Relaxed structures from a DFT study of these cases:
- tetrakis(ethylmethylamido)hafnium adsorbed on a full inhibitor layer of acetylacetone (enol) (bound by Hacac → C5H7O2* + ½ H2; 2.5 per nm²) on bare Ru(0001)
- the reaction [C5H6O2]H* + Hf(NEtMe)4 → [C5H6O2]Hf(NEtMe)3* + HNEtMe (Hf(NEtMe)4 = tetrakis(ethylmethylamido)hafnium) at a full inhibitor layer of acetylacetone (enol) (bound by Hacac → C5H7O2* + ½ H2; 2.5 per nm²) on bare Ru(0001)
- the reaction Hf(NEtMe)4 → C12H31HfN4* + H* (by C-H scission; Hf(NEtMe)4 = tetrakis(ethylmethylamido)hafnium) at a full inhibitor layer of acetylacetone (enol) (bound by Hacac → C5H7O2* + ½ H2; 2.5 per nm²) on bare Ru(0001)
- the reaction Hf(NEtMe)4 → Hf(NEtMe)3* + NEtMe* (Hf(NEtMe)4 = tetrakis(ethylmethylamido)hafnium) at a full inhibitor layer of acetylacetone (enol) (bound by Hacac → C5H7O2* + ½ H2; 2.5 per nm²) on bare Ru(0001)
- tetrakis(ethylmethylamido)hafnium adsorbed on a full inhibitor layer of acetylacetone (enol) (bound by Hacac → C5H7O2* + ½ H2; 2.5 per nm²), less one molecule per cell, on bare Ru(0001)
- the reaction [C5H6O2]H* + Hf(NEtMe)4 → [C5H6O2]Hf(NEtMe)3* + HNEtMe (Hf(NEtMe)4 = tetrakis(ethylmethylamido)hafnium) at a full inhibitor layer of acetylacetone (enol) (bound by Hacac → C5H7O2* + ½ H2; 2.5 per nm²), less one molecule per cell, on bare Ru(0001)
- the reaction Hf(NEtMe)4 → C12H31HfN4* + H* (by C-H scission; Hf(NEtMe)4 = tetrakis(ethylmethylamido)hafnium) at a full inhibitor layer of acetylacetone (enol) (bound by Hacac → C5H7O2* + ½ H2; 2.5 per nm²), less one molecule per cell, on bare Ru(0001)
- the reaction Hf(NEtMe)4 → Hf(NEtMe)3* + NEtMe* (Hf(NEtMe)4 = tetrakis(ethylmethylamido)hafnium) at a full inhibitor layer of acetylacetone (enol) (bound by Hacac → C5H7O2* + ½ H2; 2.5 per nm²), less one molecule per cell, on bare Ru(0001)

They can include metastable forms and reference structures, such as a clean host or a free molecule. Learned potentials proposed many of the starting structures, and made any amorphous part.

A slab (C32H60HfN4O8Ru100), relaxed in r2SCAN+rVV10 with the first 50 atoms held:
205
Lattice="13.485 0 0 -6.7425 11.6784 0 0 0 30" pbc="T T F"
Ru 0 1.557 6
Ru 2.697 1.557 6
Ru 5.394 1.557 6
Ru 8.091 1.557 6
Ru 10.788 1.557 6
Ru -1.349 3.893 6
Ru 1.348 3.893 6
Ru 4.045 3.893 6
Ru 6.742 3.893 6
Ru 9.439 3.893 6
Ru -2.697 6.229 6
Ru 0 6.229 6
Ru 2.697 6.229 6
Ru 5.394 6.229 6
Ru 8.091 6.229 6
Ru -4.046 8.564 6
Ru -1.349 8.564 6
Ru 1.348 8.564 6
Ru 4.045 8.564 6
Ru 6.742 8.564 6
Ru -5.394 10.9 6
Ru -2.697 10.9 6
Ru 0 10.9 6
Ru 2.697 10.9 6
Ru 5.394 10.9 6
Ru 1.348 0.779 8.126
Ru 4.045 0.779 8.126
Ru 6.742 0.779 8.126
Ru 9.439 0.779 8.126
Ru 12.136 0.779 8.126
Ru 0 3.114 8.126
Ru 2.697 3.114 8.126
Ru 5.394 3.114 8.126
Ru 8.091 3.114 8.126
Ru 10.788 3.114 8.126
Ru -1.349 5.45 8.126
Ru 1.348 5.45 8.126
Ru 4.045 5.45 8.126
Ru 6.742 5.45 8.126
Ru 9.439 5.45 8.126
Ru -2.697 7.786 8.126
Ru 0 7.786 8.126
Ru 2.697 7.786 8.126
Ru 5.394 7.786 8.126
Ru 8.091 7.786 8.126
Ru -4.046 10.121 8.126
Ru -1.349 10.121 8.126
Ru 1.348 10.121 8.126
Ru 4.045 10.121 8.126
Ru 6.742 10.121 8.126
Ru 5.393 1.56 10.244
Ru -1.343 3.895 10.248
Ru 1.355 3.894 10.238
Ru 4.042 3.894 10.239
Ru -2.709 6.23 10.25
Ru 2.71 6.224 10.24
Ru 5.397 6.227 10.239
Ru -1.354 8.567 10.249
Ru 1.351 8.574 10.245
Ru 0.011 10.913 10.239
Ru 2.714 10.905 10.225
Ru 2.689 1.547 10.252
Ru 0.001 1.552 10.256
Ru 8.103 1.552 10.259
Ru 10.789 1.554 10.251
Ru 6.748 3.899 10.256
Ru 9.44 3.898 10.253
Ru 0.009 6.223 10.254
Ru 8.089 6.241 10.257
Ru -4.054 8.553 10.259
Ru 4.042 8.558 10.274
Ru 6.743 8.568 10.283
Ru -5.403 10.902 10.261
Ru -2.705 10.905 10.255
Ru 5.384 10.903 10.255
Ru 1.333 0.794 12.342
Ru 4.031 0.822 12.317
Ru 6.704 0.782 12.288
Ru 12.145 0.769 12.285
Ru -0.009 3.108 12.271
Ru 2.699 3.119 12.262
Ru 5.399 3.115 12.258
Ru 8.092 3.114 12.318
Ru 10.842 3.107 12.275
Ru -1.33 5.434 12.269
Ru 6.747 5.428 12.279
Ru 9.473 5.423 12.347
Ru -2.658 7.774 12.298
Ru -0.015 7.793 12.252
Ru 2.669 7.81 12.301
Ru 5.373 7.772 12.332
Ru -4.034 10.114 12.293
Ru -1.346 10.125 12.259
Ru 1.311 10.101 12.318
Ru 4.068 10.13 12.29
Ru 6.681 10.144 12.305
Ru 4.097 5.374 12.447
Ru 1.306 5.455 12.352
Ru 8.057 7.824 12.437
Ru 9.504 0.811 12.452
O 6.808 0.651 14.383
C 4.786 5.815 14.447
C 2.291 6.234 14.428
O 2.535 7.55 14.386
O -2.785 7.698 14.412
C 1.086 11.472 14.425
C 9.161 0.339 14.547
O 1.491 1.003 14.486
C 3.876 0.959 14.496
C 9.421 1.74 14.453
O 8.315 2.633 14.503
C 3.437 5.351 14.523
C 9.771 5.509 14.515
C 0.962 5.742 14.513
C -3.874 6.925 14.467
O 5.027 7.218 14.539
C 8.178 8.979 14.453
H -3.389 9.057 14.543
O -4.139 9.759 14.455
C 0.824 10.074 14.458
H 6.718 10.604 14.55
H -2.8 11.544 14.535
H 7.52 1.998 14.56
H 11.088 3.152 14.634
H 6.838 5.071 14.597
H 4.091 7.604 14.599
C 8.323 7.571 14.586
H -0.21 9.832 14.718
H -2.717 5.208 14.828
H 0.198 6.473 14.762
H 3.259 4.359 14.923
H 0.808 4.756 14.936
H 1.556 9.417 14.918
C 2.611 1.398 15.01
H 4.727 1.404 15.003
H 8.976 4.93 14.976
H 7.504 7.021 15.03
H 3.188 11.372 14.952
H 5.587 3.963 15.143
C 5.867 5.018 15.117
C 7.042 9.705 15.104
C 10.621 2.303 15.153
H 6.191 9.045 15.245
H 11.386 1.533 15.253
H 0.422 1.867 15.301
H -0.827 8.074 15.833
O 0.204 2.522 16.036
C 2.547 2.294 16.127
H 10.328 2.659 16.149
H 6.022 5.378 16.143
H 3.776 9.476 16.082
H 7.394 10.08 16.073
H -1.989 10.106 16.47
H 6.692 2.201 16.636
H 3.471 2.564 16.621
C 1.373 2.824 16.588
H -1.292 5.813 16.702
H 2.811 7.188 16.781
H 0.504 7.508 16.826
C -0.541 7.839 16.869
H 7.82 0.037 16.991
C 3.701 9.781 17.142
H 3.423 10.839 17.163
H 0.925 4.758 17.328
C -1.409 6.681 17.357
H -2.469 6.943 17.357
H 5.617 1.084 17.49
C -1.862 9.762 17.51
C 6.542 1.659 17.571
H 5.132 7.473 17.608
H 4.712 9.708 17.568
C 1.285 3.797 17.706
N -0.618 9.04 17.688
C 7.731 0.737 17.838
H 8.658 1.338 17.832
C 2.966 7.562 17.806
H -2.742 9.152 17.757
N 2.724 8.997 17.861
H 2.254 3.943 18.18
H -1.886 10.643 18.156
H 4.399 6.017 18.275
C 4.348 7.109 18.275
H 6.428 2.397 18.367
H 0.559 3.454 18.448
H -1.128 6.387 18.372
H 2.208 7.065 18.431
Hf 0.996 9.626 18.783
N 0.898 11.637 19.065
H 4.565 7.46 19.286
C 7.567 0.763 20.264
H 6.641 1.348 20.327
H 8.407 1.473 20.325
H -1.18 8.081 20.281
H 3.514 9.185 20.373
N 0.794 8.72 20.608
C -0.394 8.001 21.032
H 7.6 0.12 21.145
H -0.188 6.931 21.194
H 2.789 10.543 21.239
C 3.051 9.484 21.316
C 1.828 8.636 21.625
H 2.14 7.586 21.766
H -0.784 8.399 21.981
H 3.795 9.383 22.107
H 1.408 8.952 22.594

A slab (C32H60HfN4O8Ru100), relaxed in r2SCAN+rVV10 with the first 50 atoms held:
205
Lattice="13.485 0 0 -6.7425 11.6784 0 0 0 30" pbc="T T F"
Ru 0 1.557 6
Ru 2.697 1.557 6
Ru 5.394 1.557 6
Ru 8.091 1.557 6
Ru 10.788 1.557 6
Ru -1.349 3.893 6
Ru 1.348 3.893 6
Ru 4.045 3.893 6
Ru 6.742 3.893 6
Ru 9.439 3.893 6
Ru -2.697 6.229 6
Ru 0 6.229 6
Ru 2.697 6.229 6
Ru 5.394 6.229 6
Ru 8.091 6.229 6
Ru -4.046 8.564 6
Ru -1.349 8.564 6
Ru 1.348 8.564 6
Ru 4.045 8.564 6
Ru 6.742 8.564 6
Ru -5.394 10.9 6
Ru -2.697 10.9 6
Ru 0 10.9 6
Ru 2.697 10.9 6
Ru 5.394 10.9 6
Ru 1.348 0.779 8.126
Ru 4.045 0.779 8.126
Ru 6.742 0.779 8.126
Ru 9.439 0.779 8.126
Ru 12.136 0.779 8.126
Ru 0 3.114 8.126
Ru 2.697 3.114 8.126
Ru 5.394 3.114 8.126
Ru 8.091 3.114 8.126
Ru 10.788 3.114 8.126
Ru -1.349 5.45 8.126
Ru 1.348 5.45 8.126
Ru 4.045 5.45 8.126
Ru 6.742 5.45 8.126
Ru 9.439 5.45 8.126
Ru -2.697 7.786 8.126
Ru 0 7.786 8.126
Ru 2.697 7.786 8.126
Ru 5.394 7.786 8.126
Ru 8.091 7.786 8.126
Ru -4.046 10.121 8.126
Ru -1.349 10.121 8.126
Ru 1.348 10.121 8.126
Ru 4.045 10.121 8.126
Ru 6.742 10.121 8.126
Ru 2.683 1.556 10.24
Ru 5.399 1.561 10.239
Ru 1.358 3.894 10.247
Ru 4.033 3.897 10.25
Ru 2.708 6.218 10.243
Ru 5.397 6.227 10.239
Ru 1.35 8.572 10.242
Ru -2.7 10.889 10.244
Ru 0.012 10.912 10.236
Ru 2.717 10.906 10.223
Ru 0 1.553 10.251
Ru 8.103 1.552 10.261
Ru 10.785 1.551 10.254
Ru -1.343 3.892 10.253
Ru 6.75 3.897 10.257
Ru 9.442 3.898 10.257
Ru -2.707 6.228 10.252
Ru 0.011 6.217 10.259
Ru 8.093 6.241 10.263
Ru -4.052 8.554 10.258
Ru -1.349 8.566 10.25
Ru 4.044 8.558 10.267
Ru 6.745 8.564 10.279
Ru -5.402 10.901 10.26
Ru 5.382 10.902 10.252
Ru 1.31 0.781 12.327
Ru 4.039 0.79 12.275
Ru 6.702 0.787 12.287
Ru 12.139 0.769 12.284
Ru 2.731 3.043 12.335
Ru -0.01 3.103 12.275
Ru 5.412 3.124 12.25
Ru 8.093 3.117 12.318
Ru 10.845 3.103 12.28
Ru -1.328 5.432 12.273
Ru 6.75 5.431 12.28
Ru -2.652 7.781 12.298
Ru -0.006 7.783 12.252
Ru 2.668 7.808 12.29
Ru 5.372 7.778 12.32
Ru -4.027 10.12 12.29
Ru -1.343 10.133 12.262
Ru 1.309 10.109 12.299
Ru 4.062 10.133 12.287
Ru 6.682 10.138 12.306
Ru 4.093 5.39 12.444
Ru 9.479 5.428 12.354
Ru 1.308 5.453 12.364
Ru 8.068 7.819 12.425
Ru 9.492 0.809 12.478
H 4.007 0.841 14.138
C 3.57 1.921 14.181
O 6.745 0.685 14.401
C 4.81 5.893 14.429
C 2.308 6.266 14.441
O 2.53 7.582 14.378
O -2.762 7.735 14.412
C 0.758 10.099 14.406
H 6.649 10.582 14.445
C 1.018 11.501 14.437
O 1.431 0.941 14.452
C 9.378 1.748 14.464
O 8.279 2.654 14.496
C 3.472 5.409 14.526
C 9.787 5.549 14.522
C 0.989 5.749 14.547
C -3.852 6.967 14.468
O 5.029 7.299 14.502
C 8.202 9.025 14.452
H -3.37 9.122 14.545
O -4.125 9.811 14.458
C 9.1 0.352 14.576
H 7.476 2.034 14.571
H 11.015 3.179 14.64
H 6.877 5.177 14.56
C 8.345 7.617 14.582
H 4.086 7.67 14.569
H -0.277 9.843 14.642
H 4.317 2.494 14.733
H -2.701 5.25 14.84
H 0.216 6.467 14.813
C 2.321 1.781 14.893
H 3.314 4.419 14.929
H 1.486 9.435 14.859
H 0.876 4.763 14.99
H 8.991 4.975 14.99
H 7.526 7.074 15.03
H 3.109 11.38 15.01
C 5.914 5.133 15.098
C 7.039 9.741 15.059
C 10.572 2.318 15.161
H 5.656 4.078 15.174
H 11.348 1.562 15.252
H 6.223 9.053 15.26
H 0.296 1.082 15.539
H -1.888 10.493 15.79
H -0.668 8.294 16.029
H 7.374 10.217 15.988
C 2.057 2.475 16.114
H 6.086 5.531 16.107
H 3.543 9.361 16.123
H 10.281 2.66 16.163
O -0.055 1.47 16.4
H 2.815 3.127 16.526
H 7.243 3.327 16.729
H 2.122 8.508 16.686
C 0.892 2.304 16.811
C -1.855 10.584 16.888
H 5.961 2.13 16.98
H 4.119 7.133 17.044
C 3.031 9.005 17.037
H 8.204 1.086 17.133
C -0.755 8.426 17.12
H -1.749 11.646 17.119
H -2.891 8.017 17.159
H 4.238 11.369 17.163
H -1.877 6.589 17.289
H -2.835 10.261 17.265
C 6.786 2.662 17.462
N -0.754 9.841 17.464
C -1.969 7.633 17.599
H 0.149 7.962 17.551
C 3.915 7.964 17.724
H -0.344 3.607 17.931
N 2.664 10.137 17.865
C 7.832 1.682 17.981
H 4.875 8.382 18.032
C 0.564 3.013 18.073
C 3.781 11.03 18.108
H 8.7 2.257 18.35
H 6.379 3.277 18.267
H 1.374 3.669 18.384
H 3.414 7.567 18.61
Hf 0.791 10.469 18.642
H 10.195 0.242 18.651
H -2.061 7.668 18.686
H 4.581 10.568 18.703
H 0.352 2.291 18.865
N 7.367 0.776 19.02
H -1.544 9.492 20.12
H 6.127 2.072 20.168
C 7.024 1.445 20.257
H 3.297 9.316 20.358
N 0.53 9.594 20.476
H 7.843 2.097 20.599
C -0.816 9.232 20.89
H 6.834 0.706 21.036
H -0.909 8.153 21.09
H 2.877 10.873 21.077
C 2.88 9.791 21.246
C 1.477 9.289 21.531
H 1.505 8.201 21.718
H -1.102 9.756 21.815
H 3.538 9.585 22.091
H 1.12 9.74 22.472

A slab (C20H28O8Ru100), relaxed in r2SCAN+rVV10 with the first 50 atoms held:
156
Lattice="13.485 0 0 -6.7425 11.6784 0 0 0 27.5" pbc="T T F"
Ru 0 1.557 6
Ru 2.697 1.557 6
Ru 5.394 1.557 6
Ru 8.091 1.557 6
Ru 10.788 1.557 6
Ru -1.349 3.893 6
Ru 1.348 3.893 6
Ru 4.045 3.893 6
Ru 6.742 3.893 6
Ru 9.439 3.893 6
Ru -2.697 6.229 6
Ru 0 6.229 6
Ru 2.697 6.229 6
Ru 5.394 6.229 6
Ru 8.091 6.229 6
Ru -4.046 8.564 6
Ru -1.349 8.564 6
Ru 1.348 8.564 6
Ru 4.045 8.564 6
Ru 6.742 8.564 6
Ru -5.394 10.9 6
Ru -2.697 10.9 6
Ru 0 10.9 6
Ru 2.697 10.9 6
Ru 5.394 10.9 6
Ru 1.348 0.779 8.126
Ru 4.045 0.779 8.126
Ru 6.742 0.779 8.126
Ru 9.439 0.779 8.126
Ru 12.136 0.779 8.126
Ru 0 3.114 8.126
Ru 2.697 3.114 8.126
Ru 5.394 3.114 8.126
Ru 8.091 3.114 8.126
Ru 10.788 3.114 8.126
Ru -1.349 5.45 8.126
Ru 1.348 5.45 8.126
Ru 4.045 5.45 8.126
Ru 6.742 5.45 8.126
Ru 9.439 5.45 8.126
Ru -2.697 7.786 8.126
Ru 0 7.786 8.126
Ru 2.697 7.786 8.126
Ru 5.394 7.786 8.126
Ru 8.091 7.786 8.126
Ru -4.046 10.121 8.126
Ru -1.349 10.121 8.126
Ru 1.348 10.121 8.126
Ru 4.045 10.121 8.126
Ru 6.742 10.121 8.126
Ru -0.001 1.554 10.25
Ru 2.682 1.557 10.238
Ru 5.398 1.562 10.237
Ru 1.357 3.895 10.246
Ru 2.709 6.22 10.247
Ru 5.397 6.226 10.24
Ru -1.349 8.566 10.25
Ru 1.352 8.574 10.247
Ru -2.7 10.89 10.242
Ru 0.014 10.911 10.237
Ru 2.714 10.904 10.224
Ru 8.103 1.552 10.261
Ru 10.784 1.55 10.254
Ru -1.343 3.891 10.254
Ru 4.032 3.899 10.251
Ru 6.751 3.897 10.257
Ru 9.441 3.897 10.257
Ru -2.707 6.227 10.25
Ru 0.011 6.216 10.259
Ru 8.093 6.241 10.261
Ru -4.051 8.553 10.257
Ru 4.043 8.557 10.269
Ru 6.746 8.564 10.278
Ru -5.401 10.901 10.259
Ru 5.382 10.902 10.252
Ru 5.413 3.124 12.249
Ru 1.309 0.781 12.324
Ru 4.036 0.792 12.272
Ru 6.7 0.784 12.282
Ru 12.139 0.771 12.283
Ru 2.729 3.045 12.335
Ru -0.01 3.105 12.275
Ru 8.092 3.114 12.32
Ru 10.844 3.102 12.28
Ru -1.327 5.431 12.272
Ru 6.752 5.43 12.279
Ru -2.65 7.777 12.297
Ru -0.006 7.78 12.252
Ru 2.675 7.816 12.3
Ru 5.378 7.777 12.321
Ru -4.024 10.119 12.29
Ru -1.346 10.132 12.259
Ru 1.302 10.107 12.316
Ru 4.065 10.135 12.286
Ru 6.682 10.139 12.304
Ru 9.48 5.425 12.352
Ru 1.31 5.46 12.361
Ru 8.073 7.82 12.421
Ru 9.488 0.808 12.474
Ru 4.097 5.391 12.452
H 3.993 0.853 14.136
C 3.562 1.933 14.175
O 6.721 0.661 14.387
O 1.426 0.95 14.448
C 4.833 5.886 14.439
O 2.582 7.615 14.406
O -2.746 7.729 14.414
C 0.715 10.07 14.434
H 6.685 10.592 14.434
C 0.987 11.47 14.439
C 9.351 1.72 14.467
O 8.257 2.63 14.506
C 3.488 5.422 14.535
C 9.796 5.544 14.518
C 1.012 5.802 14.539
C 2.341 6.303 14.455
C -3.838 6.963 14.466
O 5.062 7.289 14.511
C 8.226 9.026 14.451
H -3.347 9.111 14.541
O -4.099 9.806 14.458
C 9.072 0.321 14.568
H 7.453 2.014 14.57
H 10.989 3.146 14.633
H 6.895 5.157 14.568
C 8.361 7.618 14.575
H 4.119 7.668 14.582
H 4.308 2.508 14.727
H -0.325 9.821 14.671
H -2.693 5.24 14.834
H 0.251 6.534 14.804
C 2.309 1.802 14.88
H 3.311 4.434 14.93
H 1.44 9.401 14.888
H 0.881 4.822 14.987
H 8.999 4.972 14.985
H 7.538 7.077 15.02
C 7.063 9.748 15.049
H 3.084 11.348 14.995
C 5.934 5.118 15.108
H 11.326 1.53 15.241
C 10.549 2.285 15.158
H 5.674 4.062 15.186
H 6.243 9.063 15.241
H 0.281 1.108 15.519
H 7.394 10.221 15.981
C 2.034 2.512 16.09
H 6.11 5.518 16.115
H 10.268 2.629 16.161
O -0.077 1.505 16.374
H 2.786 3.17 16.501
C 0.866 2.346 16.781
H -0.379 3.654 17.885
C 0.53 3.066 18.035
H 1.337 3.727 18.342
H 0.32 2.35 18.833

A slab (C20H28O8Ru100), relaxed in r2SCAN+rVV10 with the first 50 atoms held:
156
Lattice="13.485 0 0 -6.7425 11.6784 0 0 0 27.5" pbc="T T F"
Ru 0 1.557 6
Ru 2.697 1.557 6
Ru 5.394 1.557 6
Ru 8.091 1.557 6
Ru 10.788 1.557 6
Ru -1.349 3.893 6
Ru 1.348 3.893 6
Ru 4.045 3.893 6
Ru 6.742 3.893 6
Ru 9.439 3.893 6
Ru -2.697 6.229 6
Ru 0 6.229 6
Ru 2.697 6.229 6
Ru 5.394 6.229 6
Ru 8.091 6.229 6
Ru -4.046 8.564 6
Ru -1.349 8.564 6
Ru 1.348 8.564 6
Ru 4.045 8.564 6
Ru 6.742 8.564 6
Ru -5.394 10.9 6
Ru -2.697 10.9 6
Ru 0 10.9 6
Ru 2.697 10.9 6
Ru 5.394 10.9 6
Ru 1.348 0.779 8.126
Ru 4.045 0.779 8.126
Ru 6.742 0.779 8.126
Ru 9.439 0.779 8.126
Ru 12.136 0.779 8.126
Ru 0 3.114 8.126
Ru 2.697 3.114 8.126
Ru 5.394 3.114 8.126
Ru 8.091 3.114 8.126
Ru 10.788 3.114 8.126
Ru -1.349 5.45 8.126
Ru 1.348 5.45 8.126
Ru 4.045 5.45 8.126
Ru 6.742 5.45 8.126
Ru 9.439 5.45 8.126
Ru -2.697 7.786 8.126
Ru 0 7.786 8.126
Ru 2.697 7.786 8.126
Ru 5.394 7.786 8.126
Ru 8.091 7.786 8.126
Ru -4.046 10.121 8.126
Ru -1.349 10.121 8.126
Ru 1.348 10.121 8.126
Ru 4.045 10.121 8.126
Ru 6.742 10.121 8.126
Ru 0.001 1.546 10.249
Ru 5.393 1.563 10.245
Ru -1.356 3.896 10.244
Ru 1.353 3.906 10.234
Ru 4.044 3.898 10.249
Ru 6.746 3.898 10.245
Ru -2.711 6.235 10.248
Ru 2.708 6.223 10.248
Ru 5.398 6.227 10.238
Ru -1.35 8.571 10.244
Ru 1.353 8.576 10.248
Ru -5.396 10.903 10.247
Ru -2.702 10.905 10.243
Ru 0.011 10.91 10.24
Ru 2.713 10.911 10.235
Ru 2.692 1.544 10.256
Ru 8.099 1.551 10.261
Ru 10.789 1.551 10.272
Ru 9.44 3.897 10.258
Ru 0.01 6.221 10.254
Ru 8.09 6.24 10.251
Ru -4.052 8.563 10.26
Ru 4.045 8.561 10.274
Ru 6.746 8.563 10.277
Ru 5.384 10.903 10.263
Ru 1.353 0.831 12.342
Ru 4.037 0.805 12.277
Ru 6.686 0.773 12.287
Ru 0.014 3.102 12.283
Ru 2.746 3.095 12.261
Ru 5.375 3.096 12.262
Ru 8.073 3.116 12.31
Ru 10.808 3.122 12.28
Ru -1.334 5.445 12.265
Ru 6.752 5.431 12.275
Ru 9.486 5.423 12.337
Ru -2.648 7.788 12.289
Ru -0.008 7.791 12.251
Ru 2.68 7.814 12.303
Ru 5.382 7.777 12.327
Ru -1.358 10.14 12.256
Ru 1.311 10.104 12.32
Ru 4.061 10.117 12.287
Ru 6.71 10.121 12.287
Ru -4.028 10.154 12.314
Ru 12.158 0.748 12.351
Ru 4.094 5.378 12.44
Ru 1.306 5.478 12.363
Ru 8.074 7.833 12.44
Ru 9.471 0.823 12.467
H 0.149 3.031 14.092
C 0.867 2.094 14.154
O 6.73 0.635 14.396
C 4.81 5.801 14.429
C 2.328 6.271 14.447
C -3.752 6.906 14.446
O 2.6 7.577 14.404
O -2.688 7.702 14.4
C 8.224 8.899 14.441
C 1.04 11.499 14.444
O 12.462 0.707 14.48
C 9.291 1.833 14.501
H 7.37 1.992 14.533
O 8.143 2.664 14.474
H 6.861 5.043 14.544
C 3.453 5.358 14.521
C 9.904 5.492 14.483
C 0.985 5.815 14.534
O 5.062 7.198 14.523
O -4.136 9.751 14.475
C 0.849 10.086 14.462
C 9.094 0.423 14.582
C 8.425 7.502 14.563
H 4.125 7.593 14.595
H -3.353 9.112 14.558
H 6.698 10.423 14.593
H 1.742 2.469 14.694
H 11.094 3.09 14.651
H -0.163 9.777 14.731
H -2.578 5.191 14.781
H 0.25 6.574 14.799
H 3.266 4.368 14.924
H 1.629 9.475 14.905
C 0.076 1.193 14.966
H 0.82 4.853 15.009
H 9.11 4.92 14.951
H 7.633 6.918 15.013
H 3.127 11.492 15.031
H 5.611 3.937 15.097
C 5.894 4.991 15.074
C 7.06 9.53 15.116
H 6.243 8.825 15.224
C 10.395 2.508 15.269
H 10.985 1.779 15.811
H 5.155 11.557 15.772
H 9.936 3.191 15.984
H 6.068 5.344 16.099
H 7.393 9.868 16.102
C 0.411 0.934 16.33
H 1.32 1.365 16.727
O 5.21 11.338 16.745
C 13.084 0.222 17.167
C 6.619 11.667 18.605
H 6.699 10.593 18.793
H 0.795 0.478 18.917
H 12.528 0.355 19.209
